Relaxed surfaces of B3SbO6 (P212121)

Miller indices refer to the conventional cell with roughly a = 5.1 Å, b = 9.8 Å, c = 10.2 Å. A slab's termination, or an adsorbate's site, needn't be the most stable one. Unless it was free, the lattice is the bulk crystal's, which may come from another functional.

A (101) slab (36 B, 72 O and 12 Sb atoms), relaxed in r2SCAN+rVV10:
120
Lattice="9.8338 0 0 0 11.3365 0 0 0 28.3296" pbc="T T F"
Sb 6.15 3.015 7.61
O 7.507 4.38 7.619
O 6.844 9.135 8.115
O 6.095 0.048 8.24
B 7.595 5.634 8.228
B 5.794 10.013 8.198
B 7.419 0.416 8.324
B 8.187 9.498 8.295
O 4.513 9.606 8.251
O 8.443 10.886 8.26
O 8.793 6.196 8.362
O 7.627 1.802 8.459
O 9.147 8.62 8.497
O 0.731 2.651 8.588
O 6.43 6.217 8.711
O 3.091 3.168 8.794
Sb 3.902 7.885 9.039
B 1.766 3.32 9.148
O 5.397 3.535 9.312
B 9.011 7.349 9.262
B 4.076 3.746 9.588
B 6.595 7.189 9.705
Sb 9.029 2.795 9.858
O 0.387 7.109 9.996
O 1.433 4.214 10.166
O 7.82 7.51 10.161
O 5.455 7.771 10.225
O 2.753 8.785 10.344
O 9.432 1.013 10.549
B 2.458 10.098 10.531
O 3.727 4.668 10.551
O 1.15 10.528 10.558
B 0.861 0.53 10.702
O 3.473 11.005 10.72
O 1.894 1.439 10.916
B 2.395 4.92 10.855
B 3.198 1.001 10.989
O 4.229 1.828 11.262
O 2.102 5.817 11.813
Sb 0.817 7.384 11.832
Sb 5.824 0.705 11.872
O 7.115 2.22 11.869
O 9.063 6.271 12.438
B 8.024 7.108 12.619
O 6.715 6.686 12.712
B 7.352 3.17 12.815
O 8.305 8.458 12.84
B 5.682 7.595 12.897
O 5.986 8.947 13.022
O 4.414 7.16 13.057
B 7.304 9.359 13.05
O 8.662 3.447 13.15
O 0.624 0.14 13.349
O 7.578 10.68 13.275
O 6.328 3.842 13.427
O 2.971 0.588 13.514
O 5.299 1.063 13.731
Sb 3.927 5.383 13.756
B 1.667 0.789 13.914
B 4.028 1.218 14.167
B 8.945 4.358 14.163
B 6.584 4.786 14.416
Sb 8.844 0.192 14.573
O 0.382 4.513 14.599
O 7.888 4.988 14.815
O 1.412 1.733 14.903
O 5.541 5.436 14.98
O 2.661 6.232 15.054
O 3.745 2.129 15.18
B 2.387 7.553 15.28
O 1.069 7.965 15.307
O 9.331 9.753 15.273
B 0.765 9.318 15.433
B 2.435 2.405 15.515
O 3.388 8.454 15.489
O 1.798 10.227 15.617
B 3.107 9.804 15.711
O 4.146 10.641 15.892
O 2.198 3.355 16.461
Sb 0.907 4.871 16.457
Sb 5.734 9.529 16.498
O 7.019 11.096 16.516
O 9.145 3.748 17.067
B 8.115 4.575 17.341
O 6.811 4.137 17.413
B 7.312 0.655 17.474
B 5.778 5.045 17.627
O 8.389 5.907 17.609
O 8.644 0.908 17.779
O 4.515 4.563 17.781
O 6.067 6.384 17.771
B 7.375 6.814 17.799
O 7.67 8.128 17.985
O 0.538 9.141 18.105
O 6.35 1.362 18.164
O 2.903 9.403 18.168
O 5.304 9.804 18.333
Sb 4.112 2.781 18.472
B 1.678 9.724 18.625
B 8.992 1.83 18.741
O 0.48 2.041 19.018
B 4.094 9.564 19.068
B 6.683 2.256 19.182
Sb 8.819 9.028 19.291
O 8.008 2.408 19.536
O 1.513 10.696 19.618
O 5.648 2.924 19.742
O 4.23 8.292 19.832
O 2.71 3.774 19.87
B 2.502 5.16 20.006
B 3.27 7.415 20.035
O 3.876 10.716 19.967
O 1.178 5.528 20.09
O 3.526 6.027 20.069
B 0.877 6.9 20.131
O 9.43 7.306 20.079
B 2.678 11.279 20.101
O 1.927 7.777 20.214
O 2.59 1.195 20.711
Sb 1.233 2.561 20.72

A (111) slab (36 B, 72 O and 12 Sb atoms), relaxed in r2SCAN+rVV10 with the first 43 atoms held:
120
Lattice="11.2025 0 0 2.5701 11.0413 0 0 0 27.1922" pbc="T T F"
O 7.647 0.902 11.4
B 6.948 5.448 11.434
O 5.93 6.394 11.532
Sb 5.749 1.467 11.83
Sb 1.764 0.301 12.255
B 8.49 1.408 12.326
O 7.923 5.391 12.364
O 9.75 0.896 12.549
O 12.791 6.971 12.668
O 8.057 10.755 12.696
O 3.226 1.526 12.827
O 8.068 2.502 13.074
Sb 11.645 5.425 13.098
B 2.844 7.134 13.133
O 9.089 8.688 13.25
B 9.032 10.074 13.331
O 3.66 6.03 13.37
O 3.311 8.398 13.472
B 10.565 1.416 13.552
O 0.618 0.953 13.722
O 10.183 6.644 13.679
B 3.258 2.48 13.796
B 10.151 7.999 13.799
O 2.273 3.424 13.901
B 4.919 6.183 13.907
O 10.049 10.751 13.999
B 8.859 3.032 14.056
O 5.763 5.147 14.105
B 4.55 8.551 14.059
O 10.099 2.481 14.311
Sb 7.661 5.837 14.268
O 5.342 7.455 14.275
O 4.962 9.802 14.398
O 11.137 8.681 14.46
B 11.084 10.064 14.594
O 4.32 2.495 14.676
O 8.448 4.089 14.806
B 2.325 4.407 14.883
O 1.346 5.337 14.909
O 12.064 10.676 15.296
B 4.378 3.438 15.694
O 7.647 9.934 15.66
O 3.36 4.385 15.792
O 10.68 3.208 7.166
Sb 8.88 3.88 7.726
O 4.791 8.586 8.048
B 11.498 3.723 8.125
O 8.385 2.038 8.178
O 1.549 3.229 8.426
Sb 4.243 2.154 8.504
B 5.978 8.879 8.545
O 12.014 10.985 8.527
Sb 3.188 7.411 8.552
O 13.241 8.999 8.634
O 5.762 3.358 8.723
O 7.011 7.96 8.74
B 9.328 1.28 8.802
O 10.972 4.758 8.844
O 6.282 10.223 8.883
B 13.114 10.283 8.988
O 9.301 7.482 9.238
O 12.235 6.773 9.275
B 8.248 8.309 9.251
B 7.438 10.505 9.538
B 2.127 3.646 9.642
B 5.863 4.427 9.572
O 4.92 5.415 9.587
O 10.213 1.898 9.672
O 8.404 9.6 9.782
O 2.81 10.905 9.819
O 5.058 0.807 9.893
B 11.739 5.49 9.867
O 3.317 3.018 9.96
B 11.264 1.186 10.207
O 1.646 4.679 10.344
Sb 10.95 7.854 10.348
O 6.942 4.507 10.408
O 4.008 7.4 10.42
B 4.942 6.433 10.552
O 10.841 5.975 10.926
O 0.944 1.729 11.062
Sb 5.786 10.477 16.114
O 5.392 3.392 16.583
Sb 12.927 9.182 16.639
B 8.555 10.369 16.602
O 9.73 9.746 16.79
O 5.537 8.712 16.957
O 10.046 4.888 17.094
O 3.216 10.44 17.144
O 5.636 0.469 17.342
B 11.337 5.12 17.449
Sb 8.975 3.285 17.51
O 11.88 6.366 17.563
B 6.504 8.057 17.62
O 6.498 6.652 17.651
O 0.942 4.018 17.754
O 2.641 7.717 17.828
B 0.642 0.45 17.973
B 2.004 6.561 17.965
O 11.8 9.68 18.067
B 10.372 9.814 18.145
O 7.485 4.609 18.215
B 7.561 6.019 18.249
O 7.54 8.706 18.244
B 6.525 0.862 18.337
O 10.723 1.181 18.314
O 1.877 0.927 18.436
B 2.139 4.231 18.402
Sb 5.517 3.806 18.485
O 2.68 5.458 18.533
B 8.699 8.056 18.695
O 7.495 0.069 18.779
O 8.582 6.656 18.84
O 6.434 2.157 18.854
O 2.773 3.099 18.909
O 9.829 8.682 18.934
B 1.838 2.093 19.144
B 10.788 2.205 19.253
O 9.771 3.097 19.305
O 0.766 2.388 19.949

A (110) slab (36 B, 72 O and 12 Sb atoms), relaxed in r2SCAN+rVV10 with the first 62 atoms held:
120
Lattice="9.9862 0 0 0 11.2025 0 0 0 30.3995" pbc="T T F"
B 7.795 2.343 11.665
B 7.184 7.944 11.665
B 9.391 8.877 11.827
B 6.118 0.637 11.899
O 9.071 2.755 11.893
O 4.214 5.716 11.85
O 7.406 1.104 12.131
O 5.772 10.584 12.25
O 7.574 6.882 12.455
B 3.868 4.741 12.716
O 9.759 7.843 12.658
O 4.766 3.723 13.031
B 8.861 6.825 12.973
O 2.581 4.684 13.234
O 0.779 0.981 13.439
O 2.412 10.462 13.558
O 9.207 5.85 13.839
O 4.078 8.811 13.797
B 1.125 10.929 13.79
B 4.398 2.689 13.863
B 2.191 3.622 14.024
B 2.802 9.223 14.024
O 5.251 1.709 14.236
O 3.09 2.636 14.331
Sb 9.55 2.127 14.488
O 0.915 3.59 14.493
O 0.227 10.113 14.476
O 1.903 8.431 14.686
O 4.736 6.126 14.882
B 0.595 8.854 14.896
Sb 5.429 8.024 15.029
Sb 0.436 6.112 15.37
B 5.588 5.282 15.504
O 9.729 8.01 15.518
O 6.896 5.705 15.713
Sb 4.557 0.806 15.912
O 5.221 4.023 15.924
O 5.908 10.546 15.906
O 8.083 0.297 16.068
O 0.257 1.224 16.164
B 7.795 4.913 16.376
B 7.184 10.514 16.375
B 9.391 0.245 16.537
B 6.118 3.207 16.609
O 9.071 5.325 16.603
O 4.214 8.286 16.56
O 7.406 3.674 16.841
O 5.772 1.952 16.96
O 7.574 9.452 17.166
B 3.868 7.311 17.426
O 9.759 10.413 17.369
O 4.766 6.293 17.741
B 8.861 9.395 17.684
O 2.581 7.254 17.944
O 0.779 3.552 18.149
O 2.412 1.83 18.269
O 4.078 0.178 18.507
B 1.125 2.296 18.501
O 9.207 8.42 18.549
B 4.398 5.259 18.573
B 2.802 0.59 18.734
B 2.191 6.192 18.734
O 4.055 4.354 8.528
O 4.585 1.861 8.74
O 9.838 9.463 8.791
O 1.851 8.226 9.028
B 0.49 8.276 9.048
B 4.247 0.615 9.193
B 3.925 3.114 9.155
O 9.749 7.12 9.348
O 2.862 0.361 9.427
O 2.432 2.733 9.408
B 2.54 7.083 9.399
O 3.87 7.11 9.446
B 2.047 1.428 9.544
O 5.104 10.786 9.496
B 0.435 5.951 9.671
O 1.803 5.956 9.754
Sb 5.027 5.521 9.929
O 0.718 1.321 9.977
O 9.761 4.785 9.98
Sb 9.292 10.884 9.999
O 4.528 3.465 10.528
Sb 0.766 3.408 10.999
Sb 4.575 9.538 11.042
B 5.529 2.727 11.052
O 6.848 3.142 11.067
O 5.938 8.068 11.173
O 8.117 8.922 11.325
O 5.162 1.478 11.434
O 0.232 9.899 11.472
O 5.225 4.237 18.928
O 0.168 1.455 18.966
O 3.124 5.214 19.074
O 0.945 6.068 19.227
B 0.536 0.206 19.348
O 1.855 10.994 19.333
Sb 9.568 4.598 19.358
Sb 5.759 10.728 19.401
O 9.521 10.671 19.872
O 5.711 1.612 20.422
Sb 4.299 3.252 20.4
O 4.768 9.351 20.42
Sb 0.034 8.615 20.47
O 6.796 8.18 20.645
B 5.428 8.185 20.728
B 7.04 1.505 20.855
O 0.111 3.35 20.903
O 7.425 0.2 20.991
O 7.855 2.572 20.973
O 8.863 7.026 20.953
B 7.534 7.053 21.001
O 4.756 7.016 21.051
B 9.24 2.318 21.206
B 8.918 11.022 21.244
B 5.483 5.86 21.351
O 6.844 5.91 21.372
O 4.844 4.673 21.608
O 9.578 1.073 21.66
O 9.048 9.781 21.872

A (110) slab (60 B, 120 O and 20 Sb atoms), relaxed in r2SCAN+rVV10 with the first 62 atoms held:
200
Lattice="9.9862 0 0 0 11.2025 0 0 0 39.8199" pbc="T T F"
B 7.795 4.913 16.376
B 7.184 10.514 16.375
B 9.391 0.245 16.537
B 6.118 3.207 16.609
O 9.071 5.325 16.603
O 4.214 8.286 16.56
O 7.406 3.674 16.841
O 5.772 1.952 16.96
O 7.574 9.452 17.166
B 3.868 7.311 17.426
O 9.759 10.413 17.369
O 4.766 6.293 17.741
B 8.861 9.395 17.684
O 2.581 7.254 17.944
O 0.779 3.552 18.149
O 2.412 1.83 18.269
O 4.078 0.178 18.507
B 1.125 2.296 18.501
O 9.207 8.42 18.549
B 4.398 5.259 18.573
B 2.802 0.59 18.734
B 2.191 6.192 18.734
O 5.251 4.279 18.946
O 3.09 5.206 19.041
O 0.227 1.48 19.186
Sb 9.55 4.697 19.198
O 0.915 6.16 19.204
O 1.903 11.001 19.397
B 0.595 0.221 19.606
O 4.736 8.696 19.592
Sb 5.429 10.594 19.74
Sb 0.436 8.682 20.08
B 5.588 7.852 20.214
O 9.729 10.58 20.228
O 6.896 8.275 20.423
O 5.908 1.914 20.616
Sb 4.557 3.376 20.622
O 5.221 6.593 20.634
O 8.083 2.868 20.779
O 0.257 3.795 20.874
B 7.184 1.882 21.086
B 7.795 7.483 21.086
B 9.391 2.815 21.247
B 6.118 5.777 21.319
O 9.071 7.895 21.313
O 4.214 10.856 21.271
O 7.406 6.244 21.551
O 5.772 4.522 21.67
O 7.574 0.82 21.876
O 9.759 1.78 22.079
B 3.868 9.881 22.136
B 8.861 0.762 22.394
O 4.766 8.863 22.451
O 2.581 9.824 22.654
O 0.779 6.122 22.86
O 2.412 4.4 22.979
O 4.078 2.749 23.217
B 1.125 4.867 23.211
B 4.398 7.829 23.283
O 9.207 10.99 23.259
B 2.802 3.16 23.444
B 2.191 8.762 23.445
O 0.33 8.792 8.491
O 2.279 7.472 8.604
O 4.394 3.388 8.687
B 0.915 7.577 8.693
O 4.763 0.983 8.823
B 2.925 6.263 8.817
O 4.268 6.25 8.824
O 2.518 1.896 9.041
O 0.162 6.438 8.979
O 2.154 5.139 9.058
B 4.315 10.937 9.068
B 2.114 0.6 9.177
B 0.792 5.213 9.154
O 2.922 10.716 9.165
B 4.005 2.18 9.277
O 5.161 9.876 9.306
O 0.757 0.546 9.49
O 0.071 4.089 9.466
Sb 9.363 10.153 9.496
Sb 5.35 4.778 9.652
O 6.256 7.275 10.431
Sb 0.75 2.582 10.545
O 8.431 8.194 10.707
O 4.134 2.217 10.77
Sb 4.798 8.585 10.755
O 8.868 2.087 10.925
O 6.512 2.216 10.992
B 7.43 7.314 11.095
B 7.677 1.518 11.18
B 5.274 1.614 11.166
O 0.245 9.545 11.202
O 4.169 5.101 11.251
B 9.51 8.459 11.545
O 7.605 0.189 11.611
O 5.219 0.344 11.7
B 6.359 10.785 11.77
O 6.237 9.446 11.895
O 7.716 6.467 12.146
B 3.906 4.363 12.333
O 9.767 7.626 12.593
O 2.6 4.355 12.858
B 8.884 6.578 12.873
O 4.874 3.611 12.986
O 0.691 0.925 13.349
O 2.344 10.432 13.48
B 1.062 10.872 13.717
O 9.186 5.698 13.843
O 4.062 8.844 13.801
B 4.502 2.642 13.871
B 2.256 3.479 13.856
B 2.774 9.21 13.964
O 5.348 1.682 14.303
O 3.179 2.585 14.325
O 0.989 3.507 14.382
O 0.166 10.059 14.402
Sb 9.579 2.118 14.473
O 1.866 8.397 14.607
B 0.558 8.804 14.818
O 4.736 6.127 14.865
Sb 5.407 8.035 15.005
Sb 0.43 6.075 15.351
O 9.701 7.953 15.447
B 5.589 5.283 15.486
O 6.901 5.702 15.705
Sb 4.559 0.801 15.918
O 5.224 4.026 15.922
O 5.914 10.541 15.908
O 8.087 0.304 16.072
O 0.268 1.21 16.125
O 5.261 6.864 23.695
O 3.094 7.77 23.748
O 0.231 4.048 23.898
Sb 9.553 7.273 23.902
O 0.921 8.735 23.912
O 1.908 2.372 24.115
B 0.595 2.79 24.334
O 4.708 0.121 24.373
Sb 5.423 1.999 24.469
Sb 0.414 0.038 24.815
O 9.729 1.946 24.955
B 5.551 10.472 25.002
O 6.859 10.879 25.213
Sb 4.586 5.956 25.347
O 5.982 4.567 25.438
O 5.159 9.217 25.418
O 8.172 5.488 25.495
O 0.355 6.392 25.517
B 9.495 5.432 25.949
B 7.767 10.066 25.856
O 4.193 2.376 25.977
B 7.249 4.595 25.964
O 9.055 10.432 26.019
B 6.055 8.404 26.103
O 7.337 8.844 26.34
O 5.684 7.149 26.471
O 9.867 4.463 26.833
B 3.891 1.496 26.947
O 7.593 3.718 26.962
O 4.774 0.448 27.226
B 8.899 3.711 27.486
O 2.723 1.607 27.674
O 1.244 9.83 27.925
O 0.226 7.729 28.12
B 1.366 8.491 28.05
O 2.612 7.885 28.209
B 4.517 10.818 28.275
O 9.162 2.972 28.569
B 2.684 6.556 28.64
O 5.238 9.731 28.618
B 2.437 0.76 28.725
B 0.281 6.46 28.654
O 1.518 5.858 28.828
O 3.875 5.987 28.895
O 9.127 5.857 29.05
Sb 9.792 10.691 29.065
O 3.438 11.082 29.113
Sb 5.743 5.492 29.275
O 1.263 0.798 29.389
Sb 0.357 3.296 30.168
O 5.75 7.528 30.33
Sb 4.369 9.123 30.324
O 5.064 3.984 30.354
B 8.998 5.893 30.543
O 0.168 9.4 30.514
B 7.107 7.474 30.643
B 5.785 2.86 30.666
O 7.915 8.56 30.654
O 5.156 1.635 30.841
O 7.148 2.935 30.762
O 7.511 6.178 30.779
B 9.308 8.339 30.752
B 7.918 1.81 31.003
O 9.261 1.823 30.996
O 9.756 7.09 30.997
B 5.908 0.496 31.127
O 9.387 4.686 31.133
O 7.273 0.602 31.216
O 5.323 10.484 31.329

A (100) slab (24 B, 48 O and 8 Sb atoms), relaxed in r2SCAN+rVV10 with the first 26 atoms held:
80
Lattice="9.8338 0 0 0 9.9862 0 0 0 25.8053" pbc="T T F"
B 8.981 8.861 10.832
O 7.936 9.759 11.043
O 0.417 9.207 11.125
O 5.334 5.772 11.998
O 3.02 5.221 12.08
O 0.674 4.736 12.172
B 1.713 5.588 12.314
B 4.064 6.118 12.291
O 7.632 4.078 12.506
Sb 0.921 0.436 12.594
O 1.442 6.896 12.7
O 3.766 7.406 12.718
B 7.379 2.802 12.902
B 2.455 7.795 12.903
O 8.391 1.903 13.105
O 6.068 2.412 13.088
Sb 8.913 5.429 13.211
O 2.202 9.071 13.3
B 8.121 0.595 13.491
B 5.77 1.125 13.515
O 9.159 9.729 13.633
O 6.814 0.227 13.726
O 4.5 0.779 13.808
O 9.416 4.214 14.68
O 1.897 4.766 14.763
B 0.853 3.868 14.973
O 7.559 3.96 7.686
B 7.353 2.603 7.891
O 8.347 1.694 7.998
O 6.015 2.261 7.999
B 5.712 0.95 8.301
O 6.699 0.021 8.426
B 8.117 0.319 8.376
Sb 8.697 5.334 8.391
O 4.402 0.616 8.526
O 8.997 9.426 8.716
O 1.886 4.656 9.397
O 4.242 5.207 9.49
B 3.206 4.344 9.626
O 9.417 4.102 9.691
O 7.173 5.894 9.754
B 0.893 3.789 9.853
O 3.531 3.059 10.071
Sb 3.959 9.481 10.056
O 1.233 2.547 10.334
B 7.404 7.174 10.302
B 2.545 2.158 10.402
O 6.37 8.025 10.473
Sb 5.766 4.476 10.569
O 8.679 7.486 10.622
B 6.647 9.355 10.837
O 2.83 0.911 10.856
O 5.566 0.168 11.037
O 4.267 5.161 14.769
O 7.004 5.904 14.95
B 3.186 4.362 14.968
O 1.154 2.493 15.184
Sb 4.068 9.469 15.236
O 3.464 3.032 15.332
B 7.289 7.151 15.403
B 2.43 2.181 15.503
O 8.601 7.54 15.472
Sb 5.875 4.488 15.749
O 6.303 8.052 15.734
B 8.94 8.782 15.953
O 2.661 0.901 16.051
O 0.417 9.095 16.114
B 6.628 9.337 16.179
O 5.591 0.214 16.315
O 7.948 9.649 16.408
O 0.837 4.433 17.09
O 5.432 5.609 17.28
Sb 1.137 0.341 17.414
O 3.135 5.014 17.379
B 1.717 5.312 17.429
B 4.122 5.943 17.505
O 1.486 6.687 17.807
O 3.818 7.254 17.806
B 2.481 7.596 17.914
O 2.275 8.953 18.119

A (121) slab (48 B, 96 O and 16 Sb atoms), relaxed in r2SCAN+rVV10 with the first 93 atoms held:
160
Lattice="11.3365 0 0 6.257 13.6407 0 0 0 31.3418" pbc="T T F"
O 9.34 8.041 11.621
O 3.409 0.433 11.877
O 4.61 6.573 12.229
Sb 13.679 11.575 12.269
Sb 9.49 4.845 12.363
Sb 14.18 7.434 12.398
O 15.037 9.231 12.419
B 5.012 9.59 12.428
O 7.67 10.339 12.392
O 5.032 2.077 12.511
B 11.219 9.796 12.631
B 4.341 0.901 12.795
B 10.031 7.712 12.785
B 5.053 5.591 13.041
Sb 11.529 1.276 13.088
O 12.155 10.639 13.143
O 11.014 3.934 13.264
O 10.963 8.61 13.289
O 5.9 9.031 13.307
B 7.235 9.42 13.321
O 6.33 12.905 13.297
O 6.39 5.538 13.416
O 9.865 6.504 13.362
O 4.163 4.673 13.593
O 12.647 5.561 13.86
O 4.507 0.277 13.979
O 9.762 1.412 13.955
B 11.951 4.413 14.126
O 8.053 8.864 14.242
B 6.82 4.607 14.34
O 14.3 7.145 14.4
B 7.014 12.523 14.398
B 4.598 3.708 14.475
O 8.132 4.602 14.698
B 13.616 6.031 14.739
O 7.983 0.185 14.942
B 9.319 0.561 14.903
O 5.933 3.707 14.863
O 7.983 13.383 14.902
O 3.78 2.767 14.993
O 6.801 11.317 15.029
O 12.206 3.708 15.285
O 13.407 9.848 15.636
Sb 4.882 1.21 15.676
Sb 6.95 8.121 15.77
Sb 11.641 10.71 15.806
O 12.497 12.507 15.827
B 13.809 12.866 15.835
O 16.467 13.615 15.8
O 2.492 5.352 15.919
B 8.679 13.071 16.039
B 13.138 4.176 16.203
B 7.491 10.987 16.193
B 13.85 8.867 16.449
Sb 8.989 4.552 16.495
O 3.358 0.274 16.551
O 8.869 2.54 16.705
O 8.474 7.21 16.671
O 8.423 11.886 16.697
O 14.697 12.307 16.715
B 16.032 12.695 16.728
O 15.186 8.813 16.823
O 7.326 9.779 16.769
O 12.96 7.949 17
O 10.107 8.837 17.268
O 1.967 3.553 17.387
O 7.223 4.687 17.363
B 9.411 7.688 17.534
O 16.85 12.14 17.649
B 4.281 7.883 17.747
B 9.553 2.158 17.805
O 11.76 10.421 17.808
B 13.395 6.984 17.882
O 5.593 7.878 18.106
B 11.076 9.306 18.147
O 10.523 3.018 18.309
O 5.443 3.46 18.35
B 6.779 3.837 18.311
O 3.393 6.982 18.271
O 9.34 0.952 18.436
O 12.576 6.042 18.401
O 9.666 6.984 18.693
O 10.867 13.124 19.044
Sb 2.343 4.486 19.084
Sb 2.844 0.345 19.213
O 3.7 2.142 19.234
B 5.012 2.501 19.243
O 7.67 3.25 19.207
Sb 15.747 11.396 19.178
O 11.289 8.628 19.326
B 11.219 2.706 19.446
B 10.031 0.622 19.6
B 10.598 7.452 19.61
O 9.743 8.748 7.434
O 8.028 7.259 8.173
B 9.368 7.729 8.16
O 7.301 3.219 8.699
Sb 5.538 4.09 8.86
O 6.301 5.856 8.987
B 7.609 6.282 9.009
O 10.273 7.027 9.01
Sb 8.521 11.558 9.177
B 7.753 2.231 9.483
O 9.584 13.226 9.644
O 6.882 1.232 9.927
O 9.064 2.174 9.894
O 8.489 5.707 9.91
B 9.828 6.113 9.907
O 8.838 9.755 9.99
O 4.243 1.772 10.205
B 3.644 0.552 10.53
O 7.175 11.836 10.578
B 7.302 0.276 10.789
B 9.506 1.238 10.804
O 5.447 3.716 10.834
O 10.617 5.557 10.88
B 9.561 9.285 11.013
O 8.619 0.228 11.202
B 4.898 2.525 11.18
O 10.746 1.325 11.296
O 12.688 12.971 11.285
O 10.606 10.092 11.464
B 6.772 10.955 11.52
O 5.429 10.576 11.572
Sb 6.804 8.175 19.664
B 11.421 12.192 19.824
O 12.224 3.477 19.918
O 6.069 10.204 19.921
O 10.912 1.545 20.122
O 5.935 1.898 20.099
B 7.305 2.305 20.087
O 16.196 13.041 20.14
O 10.636 11.138 20.161
O 12.705 12.327 20.335
O 5.577 7.007 20.697
B 7.121 10.655 20.736
O 7.568 11.928 20.719
O 10.593 6.906 20.841
B 11.134 10.214 21.035
B 13.327 11.178 20.978
O 7.975 1.712 21.088
O 14.628 11.078 21.057
O 9.312 13.421 21.2
O 7.718 9.636 21.399
B 6.24 6.105 21.467
O 10.193 9.393 21.545
O 12.426 10.23 21.459
B 8.701 12.22 21.526
O 5.698 4.862 21.787
O 7.519 6.405 21.85
Sb 6.394 0.989 22.087
B 8.942 9.841 22.298
O 9.074 11.314 22.474
B 6.455 4.006 22.567
B 8.246 5.607 22.735
O 5.972 2.722 22.795
Sb 10.491 7.64 22.795
O 7.657 4.375 23.072
O 9.411 5.981 23.225
O 8.946 8.867 23.316
